Relaxed structures from a DFT study of the aqueous cleavage of the Si-N bond of Si(NH2)3-NHCH3 (a cluster model of SiCN) by F⁻; 3 further explicit waters

They can include metastable forms and fragments. Learned potentials proposed many of the starting structures.

The reactants' complex (1 C, 1 F, 16 H, 4 N, 3 O and 1 Si atoms, charge -1, singlet), relaxed in B3LYP-D4 in a continuum of water:
26
pbc="F F F"
C -1.304 2.549 -0.72
N -0.238 1.571 -0.481
Si -0.239 -0.023 -1.177
N -1.735 -0.724 -0.645
N -0.183 -0.244 -2.881
N 1.218 -0.713 -0.588
F 1.124 -1.139 2.457
O 3.641 -1.524 2.029
O -0.182 1.153 2.358
O -0.973 -2.478 1.556
H -2.287 2.095 -0.527
H -1.315 2.939 -1.756
H -1.198 3.407 -0.038
H 0.679 2.015 -0.53
H -2.397 -0.137 -0.139
H -2.243 -1.33 -1.287
H 0.665 -0.016 -3.397
H -1.006 -0.049 -3.446
H 1.544 -1.572 -1.027
H 1.331 -0.784 0.426
H 2.666 -1.373 2.192
H 3.766 -1.303 1.094
H 0.322 0.303 2.437
H -0.231 1.305 1.382
H -1.25 -1.916 0.793
H -0.175 -2.011 1.915

The products' complex (1 C, 1 F, 16 H, 4 N, 3 O and 1 Si atoms, charge -1, singlet), relaxed in B3LYP-D4 in a continuum of water:
26
pbc="F F F"
C 0.941 -2.667 -1.432
N 1.538 -1.329 -1.428
Si -1.16 1.055 0.427
N 0.483 2.415 0.489
N -0.738 0.834 -1.268
N -2.142 2.405 0.952
F -2.561 0.045 0.249
O -0.394 0.165 1.54
O 2.134 -0.481 1.158
O -1.144 -2.246 1.994
H 0.352 -2.894 -2.341
H 1.726 -3.434 -1.338
H 0.271 -2.771 -0.565
H 0.8 -0.613 -1.495
H 1.345 1.909 0.274
H 0.438 3.223 -0.138
H -1.484 0.486 -1.867
H 0.593 2.777 1.439
H -1.817 3.364 0.869
H -3.141 2.357 0.773
H -0.235 1.57 -1.759
H 2.07 -0.82 0.222
H 1.181 -0.202 1.341
H -0.344 -2.664 2.344
H 2.152 -1.208 -2.236
H -0.864 -1.274 1.794

An intermediate (1 C, 1 F, 16 H, 4 N, 3 O and 1 Si atoms, charge -1, singlet), relaxed in B3LYP-D4 in a continuum of water:
26
pbc="F F F"
C 2.101 -0.369 0.014
N 0.837 0.123 -0.576
Si -0.711 -1.146 -0.8
N -0.816 -1.254 0.93
N 0.311 -2.235 -1.691
N -1.575 0.153 -1.63
F -2.067 -2.213 -0.974
O 0.121 2.223 1.174
O 0.812 0.895 3.273
O -2.38 2.047 0.34
H 1.892 -0.881 0.961
H 2.592 -1.078 -0.666
H 2.789 0.469 0.207
H 1.054 0.53 -1.49
H -1.659 -1.643 1.339
H -0.398 -0.567 1.55
H 1.181 -1.938 -2.123
H -0.131 -2.966 -2.242
H -1.034 0.811 -2.19
H -2.221 1.358 -0.355
H 0.571 1.44 2.438
H 0.602 3.051 1.037
H -1.449 2.194 0.693
H 1.429 0.219 2.958
H 0.517 0.934 0.012
H -2.368 -0.159 -2.189

An intermediate (1 C, 1 F, 16 H, 4 N, 3 O and 1 Si atoms, charge -1, singlet), relaxed in B3LYP-D4 in a continuum of water:
26
pbc="F F F"
C -2.135 1.289 -0.226
N -1.231 0.285 0.338
Si 0.526 0.724 0.784
N 0.11 2.109 1.765
N 0.74 -0.866 1.56
N 0.993 0.886 -0.924
F 2.252 1.047 1.17
O 0.789 -2.99 -0.222
O -1.375 -1.701 -1.437
O 2.39 -1.33 -1.866
H -1.677 1.766 -1.107
H -3.081 0.83 -0.564
H -2.404 2.102 0.476
H -1.701 -0.141 1.139
H -0.808 2.539 1.718
H 0.819 2.78 2.048
H 1.526 -0.909 2.207
H -0.081 -1.229 2.044
H 0.238 1.039 -1.591
H 1.72 1.578 -1.099
H 0.86 -2.245 0.449
H -0.005 -2.711 -0.732
H -1.035 -1.345 -2.271
H -1.275 -0.924 -0.753
H 1.957 -2.058 -1.371
H 1.888 -0.527 -1.536

A reactant or product on its own (1 C, 10 H, 4 N and 1 Si atoms, singlet), relaxed in B3LYP-D4 in a continuum of water:
16
pbc="F F F"
C -0.129 0.07 -2.218
N -0.787 -0.07 -0.924
Si -0.016 -0.029 0.616
N -1.343 -0.148 1.712
N 1.01 1.353 0.548
N 1.052 -1.277 1.146
H -0.829 0.451 -2.98
H 0.296 -0.878 -2.601
H 0.699 0.791 -2.144
H -1.63 -0.639 -0.977
H -1.158 -0.276 2.704
H -2.163 0.44 1.578
H 1.666 1.537 1.304
H 0.668 2.224 0.15
H 0.682 -2.203 1.347
H 1.982 -1.349 0.738
